Relaxed structures from a DFT study of an adlayer of atomic N on Ni-terminated δ-Ni2Si(100) (axes b < a < c)

They can include metastable forms and reference structures, such as a clean host or a free molecule. Learned potentials proposed many of the starting structures, and made any amorphous part.

A slab (N10Ni48Si24), relaxed in rev-vdW-DF2 with the first 32 atoms held:
82
Lattice="10.2355 0 0 -0.551 10.2207 0 0 0 22.5" pbc="T T F"
Ni 0.311 1.679 6
Ni 7.85 4.234 6
Ni 5.154 6.789 6
Ni 2.457 9.344 6
Ni 4.737 0.949 6.646
Ni 2.041 3.504 6.646
Ni 9.58 6.059 6.646
Ni 6.883 8.614 6.646
Si 9.008 0.055 6.872
Si 6.311 2.61 6.872
Si 3.615 5.165 6.872
Si 0.918 7.72 6.872
Si 2.542 1.332 7.232
Si -0.155 3.887 7.232
Si 7.384 6.443 7.232
Si 4.687 8.998 7.232
Ni 8.507 2.226 7.459
Ni 5.81 4.782 7.459
Ni 3.114 7.337 7.459
Ni 0.417 9.892 7.459
Ni 6.777 0.401 8.104
Ni 4.081 2.956 8.104
Ni 1.384 5.511 8.104
Ni 8.923 8.067 8.104
Ni 0.762 2.154 8.508
Ni 8.3 4.709 8.508
Ni 5.604 7.264 8.508
Ni 2.907 9.819 8.508
Ni 9.268 0.329 9.154
Ni 6.571 2.884 9.154
Ni 3.874 5.439 9.154
Ni 1.178 7.994 9.154
Si 4.971 1.212 9.329
Si 2.263 3.765 9.292
Si 9.796 6.343 9.315
Si 7.195 8.871 9.614
Si 6.113 5.093 9.723
Si 3.384 7.606 9.694
Si 8.822 2.444 9.775
Si 0.644 10.143 9.79
Ni 0.106 4.169 9.938
Ni 4.941 9.265 9.935
Ni 2.781 1.621 9.953
Ni 7.63 6.7 10.229
Ni 7.109 0.824 10.484
Ni 4.488 3.441 10.548
Ni 1.814 6.04 10.517
Ni 9.418 8.553 10.617
Ni 2.567 9.401 10.833
Ni 8.058 4.233 11.042
Ni 0.469 1.652 11.094
Ni 5.227 7.077 11.063
Ni 4.618 0.97 11.62
Ni 1.996 3.692 11.56
Si 3.629 5.331 11.603
Ni 9.834 6.288 11.551
Si 6.355 2.722 11.773
Ni 7.121 8.761 11.989
Ni 8.408 1.934 12.062
Ni 5.943 4.939 12.076
Si 2.533 1.533 12.326
Si 4.431 8.944 12.285
Ni 0.927 9.821 12.47
Si 1.368 7.253 12.619
N 2.634 8.551 12.623
N 9.153 4.91 12.727
Si 7.757 5.932 12.718
N 8.247 0.137 12.894
Ni 6.456 0.381 12.985
Si 0.139 3.731 12.963
N 5.453 1.905 13.101
Ni 4.422 3.433 13.244
N 4.503 5.314 13.217
N 7.895 7.537 13.25
Ni 9.549 8.193 13.18
Ni 3.698 6.953 13.251
Si 9.838 0.583 13.43
N 9.686 2.274 13.507
N 2.669 2.808 13.5
Ni 2.063 4.466 13.87
N 1.988 6.249 13.897
N 0.033 9.6 14.127

A slab (N10Ni48Si24), relaxed in rev-vdW-DF2 with the first 32 atoms held:
82
Lattice="10.2355 0 0 -0.551 10.2207 0 0 0 22.5" pbc="T T F"
Ni 0.311 1.679 6
Ni 7.85 4.234 6
Ni 5.154 6.789 6
Ni 2.457 9.344 6
Ni 4.737 0.949 6.646
Ni 2.041 3.504 6.646
Ni 9.58 6.059 6.646
Ni 6.883 8.614 6.646
Si 9.008 0.055 6.872
Si 6.311 2.61 6.872
Si 3.615 5.165 6.872
Si 0.918 7.72 6.872
Si 2.542 1.332 7.232
Si -0.155 3.887 7.232
Si 7.384 6.443 7.232
Si 4.687 8.998 7.232
Ni 8.507 2.226 7.459
Ni 5.81 4.782 7.459
Ni 3.114 7.337 7.459
Ni 0.417 9.892 7.459
Ni 6.777 0.401 8.104
Ni 4.081 2.956 8.104
Ni 1.384 5.511 8.104
Ni 8.923 8.067 8.104
Ni 0.762 2.154 8.508
Ni 8.3 4.709 8.508
Ni 5.604 7.264 8.508
Ni 2.907 9.819 8.508
Ni 9.268 0.329 9.154
Ni 6.571 2.884 9.154
Ni 3.874 5.439 9.154
Ni 1.178 7.994 9.154
Si 4.966 1.215 9.343
Si 2.27 3.746 9.258
Si 9.822 6.341 9.33
Si 7.163 8.877 9.5
Si 8.826 2.474 9.737
Si 3.36 7.609 9.713
Si 0.654 10.17 9.744
Si 6.123 5.073 9.768
Ni 4.903 9.243 9.93
Ni 2.79 1.591 9.994
Ni 0.129 4.194 9.978
Ni 7.655 6.715 10.074
Ni 7.065 0.793 10.445
Ni 4.544 3.424 10.548
Ni 9.425 8.575 10.546
Ni 1.796 6.057 10.559
Ni 8.037 4.224 11.049
Ni 5.265 7 11.009
Ni 2.442 9.348 10.969
Ni 0.505 1.72 11.103
Ni 2.117 3.648 11.501
Ni 4.625 0.898 11.646
Si 3.679 5.328 11.588
Ni 9.765 6.407 11.609
Si 6.378 2.674 11.808
Ni 7.25 8.709 11.849
Ni 8.415 1.838 11.957
Ni 5.943 4.885 12.191
Si 4.603 8.845 12.229
Si 2.489 1.372 12.355
Si 1.528 7.237 12.587
N 9.213 4.832 12.661
N 8.345 7.367 12.651
N 8.352 0.05 12.821
Si 0.271 3.732 12.819
N 2.917 8.478 12.753
Ni 6.554 0.281 12.93
Si 7.777 5.743 12.977
N 5.522 1.769 13.121
N 9.922 2.146 13.111
Ni 4.436 3.246 13.215
Ni -0.41 8.256 13.213
N 4.412 5.109 13.262
Ni 3.805 6.817 13.346
Si 9.927 0.472 13.38
N 2.653 2.735 13.434
Ni 1.542 9.634 13.373
Ni 2.12 4.421 13.829
N 2.05 6.211 13.905
N 0.017 9.663 14.374

A slab (N10Ni48Si24), relaxed in rev-vdW-DF2 with the first 32 atoms held:
82
Lattice="10.2355 0 0 -0.551 10.2207 0 0 0 22.5" pbc="T T F"
Ni 0.311 1.679 6
Ni 7.85 4.234 6
Ni 5.154 6.789 6
Ni 2.457 9.344 6
Ni 4.737 0.949 6.646
Ni 2.041 3.504 6.646
Ni 9.58 6.059 6.646
Ni 6.883 8.614 6.646
Si 9.008 0.055 6.872
Si 6.311 2.61 6.872
Si 3.615 5.165 6.872
Si 0.918 7.72 6.872
Si 2.542 1.332 7.232
Si -0.155 3.887 7.232
Si 7.384 6.443 7.232
Si 4.687 8.998 7.232
Ni 8.507 2.226 7.459
Ni 5.81 4.782 7.459
Ni 3.114 7.337 7.459
Ni 0.417 9.892 7.459
Ni 6.777 0.401 8.104
Ni 4.081 2.956 8.104
Ni 1.384 5.511 8.104
Ni 8.923 8.067 8.104
Ni 0.762 2.154 8.508
Ni 8.3 4.709 8.508
Ni 5.604 7.264 8.508
Ni 2.907 9.819 8.508
Ni 9.268 0.329 9.154
Ni 6.571 2.884 9.154
Ni 3.874 5.439 9.154
Ni 1.178 7.994 9.154
Si 2.269 3.751 9.298
Si 4.961 1.232 9.375
Si 9.825 6.339 9.36
Si 7.17 8.87 9.581
Si 3.371 7.625 9.697
Si 8.809 2.443 9.754
Si 6.104 5.075 9.751
Si 0.659 10.157 9.757
Ni 4.911 9.274 9.904
Ni 2.784 1.605 10.022
Ni 0.104 4.174 9.964
Ni 7.661 6.689 10.096
Ni 7.081 0.821 10.476
Ni 1.813 6.028 10.521
Ni 9.421 8.539 10.514
Ni 4.524 3.452 10.575
Ni 0.473 1.729 11.031
Ni 7.963 4.173 11.011
Ni 5.284 7.036 10.969
Ni 2.487 9.394 10.96
Ni 2.03 3.65 11.564
Si 3.651 5.349 11.628
Ni 9.822 6.427 11.642
Ni 4.603 0.969 11.711
Si 6.385 2.697 11.841
Ni 7.388 8.657 11.95
Ni 8.462 1.811 12.046
Ni 5.925 4.963 12.191
Si 4.61 8.932 12.194
Si 2.452 1.461 12.427
N 9.12 4.769 12.536
Si 1.792 7.073 12.505
N 2.891 8.469 12.747
Si 0.093 3.579 12.817
N 8.584 7.401 12.837
N 7.835 10.207 12.847
Ni 6.594 0.313 12.938
Si 7.798 5.82 12.923
N 5.551 1.815 13.171
Ni 4.404 3.291 13.17
Ni 4.119 6.981 13.236
Ni 1.401 9.657 13.169
N 4.359 5.182 13.295
N 2.576 2.907 13.43
Si 9.946 0.411 13.469
N 9.766 2.112 13.473
Ni 1.796 4.528 13.844
Ni -0.047 7.674 13.843
N 1.139 6.232 13.912
N -0.016 9.458 14.339

A slab (N10Ni48Si24), relaxed in rev-vdW-DF2 with the first 32 atoms held:
82
Lattice="10.2355 0 0 -0.551 10.2207 0 0 0 22.5" pbc="T T F"
Ni 0.311 1.679 6
Ni 7.85 4.234 6
Ni 5.154 6.789 6
Ni 2.457 9.344 6
Ni 4.737 0.949 6.646
Ni 2.041 3.504 6.646
Ni 9.58 6.059 6.646
Ni 6.883 8.614 6.646
Si 9.008 0.055 6.872
Si 6.311 2.61 6.872
Si 3.615 5.165 6.872
Si 0.918 7.72 6.872
Si 2.542 1.332 7.232
Si -0.155 3.887 7.232
Si 7.384 6.443 7.232
Si 4.687 8.998 7.232
Ni 8.507 2.226 7.459
Ni 5.81 4.782 7.459
Ni 3.114 7.337 7.459
Ni 0.417 9.892 7.459
Ni 6.777 0.401 8.104
Ni 4.081 2.956 8.104
Ni 1.384 5.511 8.104
Ni 8.923 8.067 8.104
Ni 0.762 2.154 8.508
Ni 8.3 4.709 8.508
Ni 5.604 7.264 8.508
Ni 2.907 9.819 8.508
Ni 9.268 0.329 9.154
Ni 6.571 2.884 9.154
Ni 3.874 5.439 9.154
Ni 1.178 7.994 9.154
Si 2.265 3.751 9.244
Si 4.95 1.218 9.434
Si 9.84 6.374 9.46
Si 6.114 5.073 9.717
Si 3.411 7.629 9.676
Si 7.215 8.856 9.652
Si 8.787 2.448 9.755
Si 0.616 10.099 9.841
Ni 0.081 4.174 9.888
Ni 4.954 9.268 9.942
Ni 2.742 1.595 10.004
Ni 7.691 6.664 10.212
Ni 7.097 0.841 10.492
Ni 1.875 6.125 10.52
Ni 4.471 3.409 10.553
Ni 9.405 8.484 10.689
Ni 5.302 7.005 10.917
Ni 2.574 9.351 10.883
Ni 0.408 1.688 11.01
Ni 7.981 4.216 11.071
Ni 1.866 3.707 11.476
Si 3.584 5.304 11.585
Ni -0.197 6.038 11.732
Ni 4.457 0.983 11.824
Si 6.307 2.676 11.777
Ni 8.429 1.938 12.062
Ni 5.844 4.881 12.086
Ni 7.047 8.716 12.092
Si 4.629 9.013 12.259
Si 2.354 1.624 12.41
Ni 0.861 9.836 12.442
Si 2.156 7.803 12.578
Si 7.626 6.099 12.659
N 8.262 0.112 12.831
N 8.834 4.856 12.776
Si -0.139 3.696 12.94
Ni 6.515 0.493 12.973
N 1.057 6.542 13.146
N 5.473 1.944 13.218
Ni 4.234 3.302 13.162
N 4.278 5.254 13.196
Ni 5.213 6.829 13.326
N 8.085 7.622 13.272
N 3.714 8.005 13.338
N 2.384 3.083 13.39
Ni -0.338 7.912 13.361
Si 9.79 0.573 13.479
Ni 1.683 4.819 13.556
N 9.591 2.25 13.661
N -0.024 9.563 14.096

A slab (N12Ni48Si24), relaxed in rev-vdW-DF2 with the first 32 atoms held:
84
Lattice="10.2355 0 0 -0.551 10.2207 0 0 0 22.5" pbc="T T F"
Ni 0.311 1.679 6
Ni 7.85 4.234 6
Ni 5.154 6.789 6
Ni 2.457 9.344 6
Ni 4.737 0.949 6.646
Ni 2.041 3.504 6.646
Ni 9.58 6.059 6.646
Ni 6.883 8.614 6.646
Si 9.008 0.055 6.872
Si 6.311 2.61 6.872
Si 3.615 5.165 6.872
Si 0.918 7.72 6.872
Si 2.542 1.332 7.232
Si -0.155 3.887 7.232
Si 7.384 6.443 7.232
Si 4.687 8.998 7.232
Ni 8.507 2.226 7.459
Ni 5.81 4.782 7.459
Ni 3.114 7.337 7.459
Ni 0.417 9.892 7.459
Ni 6.777 0.401 8.104
Ni 4.081 2.956 8.104
Ni 1.384 5.511 8.104
Ni 8.923 8.067 8.104
Ni 0.762 2.154 8.508
Ni 8.3 4.709 8.508
Ni 5.604 7.264 8.508
Ni 2.907 9.819 8.508
Ni 9.268 0.329 9.154
Ni 6.571 2.884 9.154
Ni 3.874 5.439 9.154
Ni 1.178 7.994 9.154
Si 2.26 3.746 9.197
Si 9.831 6.323 9.338
Si 7.067 8.884 9.329
Si 5.019 1.206 9.431
Si 3.385 7.619 9.687
Si 8.731 2.481 9.775
Si 6.099 4.989 9.786
Si 0.727 10.125 9.751
Ni 2.801 1.593 9.94
Ni 7.654 6.732 9.945
Ni 0.08 4.18 10.155
Ni 4.858 9.223 10.346
Ni 4.543 3.355 10.559
Ni 1.803 6.125 10.586
Ni 7.119 0.957 10.669
Ni 9.52 8.472 10.666
Ni 0.53 1.738 10.856
Ni 5.28 6.75 10.935
Ni 7.928 4.312 10.966
Ni 2.36 9.198 11.141
Ni 2.161 3.686 11.36
Si 9.041 0.122 11.489
Ni 6.984 8.696 11.537
Ni 4.574 0.937 11.641
Ni 9.685 6.151 11.624
Si 3.688 5.313 11.736
N 9.601 4.239 12.033
N 4.153 9.242 12.198
Ni 8.934 2.55 12.265
Ni 5.854 4.631 12.323
Si 1.1 7.663 12.418
Ni 0.386 10.133 12.454
Si 2.253 1.692 12.618
Ni 3.459 7.512 12.624
Si 6.792 6.603 12.687
N 8.516 6.676 12.913
N 9.592 0.99 12.976
N 3.82 1.729 13.343
N 1.816 3.231 13.333
Si 5.48 9.312 13.344
Ni 7.854 0.652 13.42
Si 0.52 4.342 13.364
N 0.023 8.609 13.397
Ni 3.755 3.702 13.489
N 3.463 5.784 13.461
Si 5.517 1.822 13.596
Ni 8.479 8.383 13.565
N 5.66 3.514 13.726
N 6.52 8.007 13.696
Ni 1.859 6.258 14.077
N 6.2 0.465 14.349
N 0.458 5.402 14.668

A slab (N12Ni48Si24), relaxed in rev-vdW-DF2 with the first 32 atoms held:
84
Lattice="10.2355 0 0 -0.551 10.2207 0 0 0 22.5" pbc="T T F"
Ni 0.311 1.679 6
Ni 7.85 4.234 6
Ni 5.154 6.789 6
Ni 2.457 9.344 6
Ni 4.737 0.949 6.646
Ni 2.041 3.504 6.646
Ni 9.58 6.059 6.646
Ni 6.883 8.614 6.646
Si 9.008 0.055 6.872
Si 6.311 2.61 6.872
Si 3.615 5.165 6.872
Si 0.918 7.72 6.872
Si 2.542 1.332 7.232
Si -0.155 3.887 7.232
Si 7.384 6.443 7.232
Si 4.687 8.998 7.232
Ni 8.507 2.226 7.459
Ni 5.81 4.782 7.459
Ni 3.114 7.337 7.459
Ni 0.417 9.892 7.459
Ni 6.777 0.401 8.104
Ni 4.081 2.956 8.104
Ni 1.384 5.511 8.104
Ni 8.923 8.067 8.104
Ni 0.762 2.154 8.508
Ni 8.3 4.709 8.508
Ni 5.604 7.264 8.508
Ni 2.907 9.819 8.508
Ni 9.268 0.329 9.154
Ni 6.571 2.884 9.154
Ni 3.874 5.439 9.154
Ni 1.178 7.994 9.154
Si 7.162 8.856 9.165
Si 2.219 3.788 9.257
Si 9.828 6.318 9.417
Si 5.021 1.184 9.513
Si 3.35 7.702 9.644
Si 8.778 2.521 9.68
Si 0.773 10.165 9.723
Si 5.998 4.962 9.828
Ni 7.611 6.67 9.941
Ni 5.074 9.3 9.916
Ni 2.808 1.694 9.973
Ni 0.076 4.187 10.199
Ni 1.872 6.057 10.533
Ni 9.418 8.452 10.566
Ni 7.321 1.127 10.824
Ni 0.322 1.634 10.947
Ni 5.145 6.993 10.883
Ni 5.103 2.745 11.147
Ni 7.779 4.049 11.172
Ni 3.108 9.84 11.151
Ni 3.038 4.069 11.34
Ni 7.087 8.869 11.37
N 4.662 8.707 11.725
Ni 9.211 6.061 11.842
Si 1.003 7.569 11.889
Ni 0.698 9.731 12.004
Si 9.235 0.06 12.057
N 9.536 4.278 12.149
Ni 5.547 5.029 12.193
Si 3.506 6.151 12.165
Si 7.056 6.617 12.249
Si 2.336 1.648 12.331
N 3.714 2.705 12.558
Si 0.982 4.057 12.599
N 0.846 2.339 12.807
N 2.955 0.174 12.939
Ni 9.016 2.486 12.879
Si 6.587 2.989 12.928
Ni 8.873 8.11 13.095
N 0.06 6.91 13.231
Si 5.544 8.969 13.208
Ni 4.765 1.256 13.259
Ni 2.539 8.627 13.35
N 6.914 7.938 13.378
Ni 7.159 0.988 13.527
N 8.914 0.781 13.628
Ni 3.733 4.196 13.744
N 3.173 7.001 13.661
N 5.593 4.114 13.802
N 1.881 4.629 13.965
N 5.738 0.048 14.221
Ni 1.578 6.396 14.239

A slab (N12Ni48Si24), relaxed in rev-vdW-DF2 with the first 32 atoms held:
84
Lattice="10.2355 0 0 -0.551 10.2207 0 0 0 22.5" pbc="T T F"
Ni 0.311 1.679 6
Ni 7.85 4.234 6
Ni 5.154 6.789 6
Ni 2.457 9.344 6
Ni 4.737 0.949 6.646
Ni 2.041 3.504 6.646
Ni 9.58 6.059 6.646
Ni 6.883 8.614 6.646
Si 9.008 0.055 6.872
Si 6.311 2.61 6.872
Si 3.615 5.165 6.872
Si 0.918 7.72 6.872
Si 2.542 1.332 7.232
Si -0.155 3.887 7.232
Si 7.384 6.443 7.232
Si 4.687 8.998 7.232
Ni 8.507 2.226 7.459
Ni 5.81 4.782 7.459
Ni 3.114 7.337 7.459
Ni 0.417 9.892 7.459
Ni 6.777 0.401 8.104
Ni 4.081 2.956 8.104
Ni 1.384 5.511 8.104
Ni 8.923 8.067 8.104
Ni 0.762 2.154 8.508
Ni 8.3 4.709 8.508
Ni 5.604 7.264 8.508
Ni 2.907 9.819 8.508
Ni 9.268 0.329 9.154
Ni 6.571 2.884 9.154
Ni 3.874 5.439 9.154
Ni 1.178 7.994 9.154
Si 2.266 3.728 9.304
Si 7.129 8.858 9.302
Si 4.997 1.218 9.387
Si 9.836 6.348 9.403
Si 8.775 2.501 9.669
Si 6.071 5.106 9.719
Si 3.396 7.617 9.705
Si 0.683 10.148 9.714
Ni 4.949 9.28 9.952
Ni 0.062 4.194 10.113
Ni 7.66 6.722 10.076
Ni 2.841 1.506 10.236
Ni 7.236 0.932 10.561
Ni 4.562 3.384 10.562
Ni 1.837 6.079 10.624
Ni 9.498 8.48 10.666
Ni 0.357 1.79 10.948
Ni 7.811 4.229 10.918
Ni 5.213 6.945 10.98
Ni 2.51 9.181 11.043
Ni 2.102 3.651 11.509
Ni 6.968 8.826 11.513
Si 3.669 5.209 11.737
Ni 9.766 6.09 11.727
Si 9.177 0.133 11.836
Ni 4.825 0.918 11.766
N 9.405 4.141 11.908
N 2.986 0.656 12.022
Si 6.314 2.692 11.999
Ni 5.85 4.946 12.216
Ni 0.626 10.082 12.177
Ni 8.566 2.448 12.38
Si 0.998 7.731 12.415
Ni 3.264 7.309 12.527
Si 7.089 6.701 12.595
N 1.123 2.418 12.762
Si 5.034 8.58 12.944
Ni 6.943 0.765 13.01
Si 2.749 1.987 13.132
N 8.741 6.759 13.094
N 5.348 0.021 13.292
Si 0.213 3.791 13.268
N 8.709 0.86 13.369
Ni 1.643 5.733 13.43
N 0.093 8.826 13.437
N 5.917 3.612 13.454
N 3.463 5.705 13.514
N 6.585 8.073 13.54
Ni 8.551 8.531 13.57
Ni 4.255 4.009 13.941
N 3.481 2.546 14.539
N 0.531 4.877 14.502
